Relaxed structures: P3221 SiO2(10-10) on Pnma NdBO3(100)

3 cells of SiO2(10-10) on 2 of NdBO3(100), with [1-210] along [010]; the film is strained by +3.4% and +0.0% in the plane and −0.7% along its normal. The learned potential PET-MAD placed the film on the substrate, for up to three pairs of terminations. DFT then relaxed up to 6 Å on each side of the interface, with the rest of the substrate held and the rest of the film rigid, and the same atoms of each slab alone.

The interface (28 B, 28 Nd, 174 O and 45 Si atoms), relaxed in r2SCAN+rVV10:
275
Lattice="5.0397 0 0 0 16.1515 0 0 0 56" pbc="T T F"
O 1.264 0.639 7.223
B 1.259 1.996 7.184
O 1.264 8.715 7.223
B 1.259 10.072 7.184
O 0.088 2.725 7.301
O 2.429 2.726 7.314
O 0.088 10.801 7.301
O 2.429 10.802 7.314
Nd 3.776 0.86 8.057
Nd 3.776 8.936 8.057
Nd 1.258 4.638 8.202
Nd 1.258 12.713 8.202
O 2.596 6.688 8.997
O 4.965 6.689 8.999
O 2.596 14.764 8.997
O 4.965 14.764 8.999
O 3.781 4.637 9.052
B 3.781 6.014 9.064
O 3.781 12.713 9.052
B 3.781 14.09 9.064
O 0.075 1.45 10.096
O 2.444 1.448 10.103
B 1.26 2.129 10.07
O 0.075 9.526 10.096
O 2.444 9.524 10.103
B 1.26 10.204 10.07
O 1.261 3.502 10.213
O 1.261 11.578 10.213
Nd 1.26 7.421 10.959
Nd 1.26 15.497 10.959
Nd 3.78 3.367 11.13
Nd 3.78 11.443 11.13
O 3.781 7.54 11.906
O 3.781 15.616 11.906
O 2.601 5.483 12.001
O 4.958 5.48 12
B 3.78 6.183 12.014
O 2.601 13.558 12.001
O 4.958 13.556 12
B 3.78 14.259 12.014
B 1.26 1.918 13.058
O 0.076 2.615 13.082
O 2.443 2.615 13.082
B 1.26 9.994 13.058
O 0.076 10.69 13.082
O 2.443 10.69 13.082
O 1.26 0.554 13.154
O 1.26 8.63 13.154
Nd 3.78 0.686 14.046
Nd 1.26 4.724 13.957
Nd 3.78 8.762 14.046
Nd 1.26 12.8 13.957
O 3.78 4.592 14.848
O 3.78 12.668 14.848
B 3.78 5.956 14.945
O 2.596 6.653 14.921
O 4.963 6.653 14.921
B 3.78 14.031 14.945
O 2.596 14.728 14.921
O 4.963 14.728 14.921
O 0.076 1.423 15.93
O 2.443 1.423 15.93
B 1.26 2.12 15.905
O 0.076 9.499 15.93
O 2.443 9.499 15.93
B 1.26 10.196 15.905
O 1.26 3.484 16.002
O 1.26 11.559 16.002
Nd 1.26 7.389 16.804
Nd 1.26 15.465 16.804
Nd 3.78 3.352 16.894
Nd 3.78 11.427 16.894
O 3.78 7.522 17.696
O 3.78 15.597 17.696
O 2.596 5.461 17.768
O 4.963 5.461 17.768
B 3.78 6.158 17.793
O 2.596 13.537 17.768
O 4.963 13.537 17.768
B 3.78 14.234 17.793
O 1.26 0.554 18.85
B 1.26 1.918 18.753
O 0.076 2.615 18.777
O 2.443 2.615 18.777
O 1.26 8.63 18.85
B 1.26 9.994 18.753
O 0.076 10.69 18.777
O 2.443 10.69 18.777
Nd 3.78 0.686 19.741
Nd 1.26 4.724 19.652
Nd 3.78 8.762 19.741
Nd 1.26 12.8 19.652
O 3.78 4.592 20.544
O 3.78 12.668 20.544
B 3.78 5.956 20.64
O 2.596 6.653 20.616
O 4.963 6.653 20.616
B 3.78 14.031 20.64
O 2.596 14.728 20.616
O 4.963 14.728 20.616
O 2.4 1.387 21.592
B 1.229 2.107 21.59
O 0.101 9.507 21.639
B 1.277 10.205 21.638
O 0.047 1.409 21.651
O 1.251 3.46 21.666
O 2.475 9.546 21.665
O 1.246 11.576 21.75
Nd 1.25 15.51 22.46
Nd 3.694 3.4 22.605
Nd 1.246 7.304 22.574
Nd 3.834 11.383 22.576
O 3.691 15.578 23.317
O 4.91 5.365 23.399
O 2.545 5.481 23.401
O 3.826 7.491 23.396
O 2.638 13.46 23.419
B 3.759 6.118 23.476
B 3.77 14.249 23.55
O 4.981 13.613 23.689
O 2.342 2.467 24.382
B 1.164 1.797 24.47
O 5.029 2.509 24.486
O 1.146 0.427 24.636
O 1.356 8.691 24.629
B 1.349 10.044 24.581
O 0.167 10.76 24.585
O 2.529 10.777 24.626
Nd 1.456 12.796 25.247
Nd 3.667 0.739 25.384
Nd 3.948 8.699 25.52
Nd 0.934 4.503 25.575
O 4.803 6.548 25.925
O 3.181 4.818 26.04
O 3.145 14.487 25.981
B 3.633 6.016 26.391
B 3.579 13.811 27.052
O 2.871 6.918 27.203
O 2.766 1.311 27.264
O 2.913 12.597 27.295
O 0.215 3.548 27.517
O 4.668 9.331 27.486
O 4.688 14.129 27.802
O 1.559 10.764 28.404
O 0.75 0.227 28.539
O 0.972 5.752 28.589
Si 2.265 0.847 28.683
Si 2.477 6.29 28.684
Si 5.024 4.457 28.798
Si 0.145 10.024 28.802
Si 2.72 11.802 28.755
O 3.537 5.121 29.014
Si 4.752 15.263 29.032
O 4.102 11.175 29.237
O 3.246 15.786 29.232
O 2.279 2.002 29.805
O 2.459 7.454 29.808
O 2.237 12.937 29.768
O 0.42 9.121 30.111
O 0.343 3.777 30.231
O 0.24 14.556 30.372
Si 1.295 2.664 30.893
Si 1.365 8.035 30.855
Si 1.268 13.454 30.948
O 0.349 1.484 31.485
O 0.406 6.889 31.48
O 0.399 12.226 31.507
O 2.223 8.731 32.035
O 2.207 3.312 32.063
O 2.223 14.075 32.075
O 3.401 0.212 32.644
O 3.407 5.604 32.64
O 3.395 10.996 32.647
Si 4.859 0.874 32.874
Si 4.873 6.263 32.859
Si 4.86 11.632 32.888
Si 2.338 4.492 33.163
Si 2.338 9.876 33.163
Si 2.338 15.26 33.163
O 0.871 5.137 33.39
O 0.871 10.521 33.39
O 0.871 15.904 33.39
O 4.768 2.069 33.96
O 4.768 7.452 33.96
O 4.768 12.836 33.96
O 2.876 3.866 34.55
O 2.876 9.25 34.55
O 2.876 14.634 34.55
Si 3.823 2.682 35.115
Si 3.823 8.066 35.115
Si 3.823 13.45 35.115
O 2.877 1.498 35.681
O 2.877 6.882 35.681
O 2.877 12.265 35.681
O 4.768 3.298 36.268
O 4.768 8.682 36.268
O 4.768 14.066 36.268
O 0.871 0.229 36.841
O 0.871 5.613 36.841
O 0.871 10.997 36.841
Si 2.337 0.872 37.068
Si 2.337 6.256 37.068
Si 2.337 11.64 37.068
Si 4.858 4.492 37.357
Si 4.858 9.876 37.357
Si 4.858 15.26 37.357
O 3.391 5.137 37.584
O 3.391 10.521 37.584
O 3.391 15.904 37.584
O 2.248 2.069 38.154
O 2.248 7.452 38.154
O 2.248 12.836 38.154
O 0.356 3.866 38.743
O 0.356 9.25 38.743
O 0.356 14.634 38.743
Si 1.303 2.682 39.309
Si 1.303 8.066 39.309
Si 1.303 13.45 39.309
O 0.357 1.498 39.875
O 0.357 6.882 39.875
O 0.357 12.265 39.875
O 2.248 3.298 40.462
O 2.248 8.682 40.462
O 2.248 14.066 40.462
O 3.39 0.229 41.035
O 3.39 5.613 41.035
O 3.39 10.997 41.035
Si 4.857 0.872 41.262
Si 4.857 6.256 41.262
Si 4.857 11.64 41.262
Si 2.338 4.492 41.55
Si 2.338 9.876 41.55
Si 2.338 15.26 41.55
O 0.871 5.137 41.777
O 0.871 10.521 41.777
O 0.871 15.904 41.777
O 4.768 2.069 42.348
O 4.768 7.452 42.348
O 4.768 12.836 42.348
O 2.87 3.859 42.939
O 2.87 9.242 42.939
O 2.87 14.626 42.939
Si 3.808 2.667 43.497
Si 3.808 8.051 43.497
Si 3.808 13.434 43.497
O 2.871 1.472 44.058
O 2.871 6.856 44.058
O 2.871 12.239 44.058
O 4.734 3.251 44.681
O 4.734 8.635 44.681
O 4.734 14.019 44.681
O 0.974 0.091 45.246
O 0.974 5.475 45.246
O 0.974 10.859 45.246
Si 2.391 0.832 45.458
Si 2.391 6.215 45.458
Si 2.391 11.599 45.458
Si 4.9 4.433 45.775
Si 4.9 9.817 45.775
Si 4.9 15.201 45.775
O 3.502 5.19 46.009
O 3.502 10.574 46.009
O 3.502 15.958 46.009
O 2.175 2.05 46.519
O 2.175 7.433 46.519
O 2.175 12.817 46.519
O 0.316 3.739 47.164
O 0.316 9.123 47.164
O 0.316 14.507 47.164
Si 0.972 2.333 47.563
Si 0.972 7.717 47.563
Si 0.972 13.101 47.563
O 0.483 1.376 48.621
O 0.483 6.76 48.621
O 0.483 12.144 48.621

The strained slab of P3221 SiO2(10-10) alone (90 O and 45 Si atoms), relaxed in r2SCAN+rVV10:
135
Lattice="5.0397 0 0 0 16.1515 0 0 0 34.56" pbc="T T F"
O 0.369 3.747 6.666
O 4.038 7.942 7.414
O 0.771 10.297 7.53
O 0.784 15.866 7.512
O 2.18 5.628 7.555
O 4.816 13.188 7.683
Si 0.823 4.621 7.825
Si 3.384 6.497 8.136
Si 4.8 14.676 8.06
Si 4.647 9.218 8.159
Si 1.97 10.952 8.347
O 3.358 10.226 8.415
O 4.733 5.719 8.462
O 3.347 15.317 8.46
Si 1.916 16.005 8.666
O 2.042 12.277 9.2
O 1.119 3.753 9.275
O 2.138 1.246 9.4
O 2.658 7.249 9.424
O 0.469 8.905 9.507
O 0.879 14.737 9.553
Si 1.395 2.504 10.2
Si 1.427 7.792 10.271
Si 1.314 13.29 10.282
O 0.171 1.589 10.845
O 0.402 6.739 10.893
O 0.173 12.314 10.864
O 2.18 8.615 11.434
O 2.223 3.107 11.488
O 2.254 13.876 11.456
O 3.374 0.064 11.972
O 3.345 5.502 12.003
O 3.343 10.882 11.988
Si 4.808 0.81 12.195
Si 4.814 6.137 12.236
Si 4.797 11.54 12.242
Si 2.287 4.381 12.521
Si 2.287 9.765 12.521
Si 2.287 15.149 12.521
O 0.819 5.025 12.748
O 0.819 10.409 12.748
O 0.819 15.793 12.748
O 4.716 1.957 13.319
O 4.716 7.341 13.319
O 4.716 12.725 13.319
O 2.825 3.755 13.908
O 2.825 9.139 13.908
O 2.825 14.523 13.908
Si 3.771 2.571 14.473
Si 3.771 7.954 14.473
Si 3.771 13.338 14.473
O 2.825 1.386 15.04
O 2.825 6.77 15.04
O 2.825 12.154 15.04
O 4.716 3.187 15.626
O 4.716 8.57 15.626
O 4.716 13.954 15.626
O 0.819 0.117 16.199
O 0.819 5.501 16.199
O 0.819 10.885 16.199
Si 2.286 0.761 16.426
Si 2.286 6.145 16.426
Si 2.286 11.529 16.426
Si 4.806 4.381 16.715
Si 4.806 9.765 16.715
Si 4.806 15.149 16.715
O 3.339 5.025 16.942
O 3.339 10.409 16.942
O 3.339 15.793 16.942
O 2.196 1.957 17.512
O 2.196 7.341 17.512
O 2.196 12.725 17.512
O 0.305 3.755 18.102
O 0.305 9.139 18.102
O 0.305 14.523 18.102
Si 1.251 2.571 18.667
Si 1.251 7.954 18.667
Si 1.251 13.338 18.667
O 0.305 1.386 19.233
O 0.305 6.77 19.233
O 0.305 12.154 19.233
O 2.197 3.187 19.82
O 2.197 8.57 19.82
O 2.197 13.954 19.82
O 3.339 0.117 20.393
O 3.339 5.501 20.393
O 3.339 10.885 20.393
Si 4.806 0.761 20.62
Si 4.806 6.145 20.62
Si 4.806 11.529 20.62
Si 2.287 4.381 20.909
Si 2.287 9.765 20.909
Si 2.287 15.149 20.909
O 0.819 5.025 21.136
O 0.819 10.409 21.136
O 0.819 15.793 21.136
O 4.716 1.957 21.706
O 4.716 7.341 21.706
O 4.716 12.725 21.706
O 2.819 3.747 22.297
O 2.819 9.131 22.297
O 2.819 14.515 22.297
Si 3.756 2.555 22.855
Si 3.756 7.939 22.855
Si 3.756 13.323 22.855
O 2.819 1.361 23.416
O 2.819 6.744 23.416
O 2.819 12.128 23.416
O 4.682 3.14 24.039
O 4.682 8.523 24.039
O 4.682 13.907 24.039
O 0.922 5.364 24.604
O 0.922 10.748 24.604
O 0.922 16.131 24.604
Si 2.34 0.72 24.816
Si 2.34 6.104 24.816
Si 2.34 11.488 24.816
Si 4.848 4.322 25.133
Si 4.848 9.705 25.133
Si 4.848 15.089 25.133
O 3.45 5.079 25.367
O 3.45 10.463 25.367
O 3.45 15.847 25.367
O 2.123 1.938 25.877
O 2.123 7.322 25.877
O 2.123 12.706 25.877
O 0.264 3.628 26.523
O 0.264 9.012 26.523
O 0.264 14.396 26.523
Si 0.921 2.222 26.921
Si 0.921 7.605 26.921
Si 0.921 12.989 26.921
O 0.431 1.265 27.979
O 0.431 6.649 27.979
O 0.431 12.033 27.979
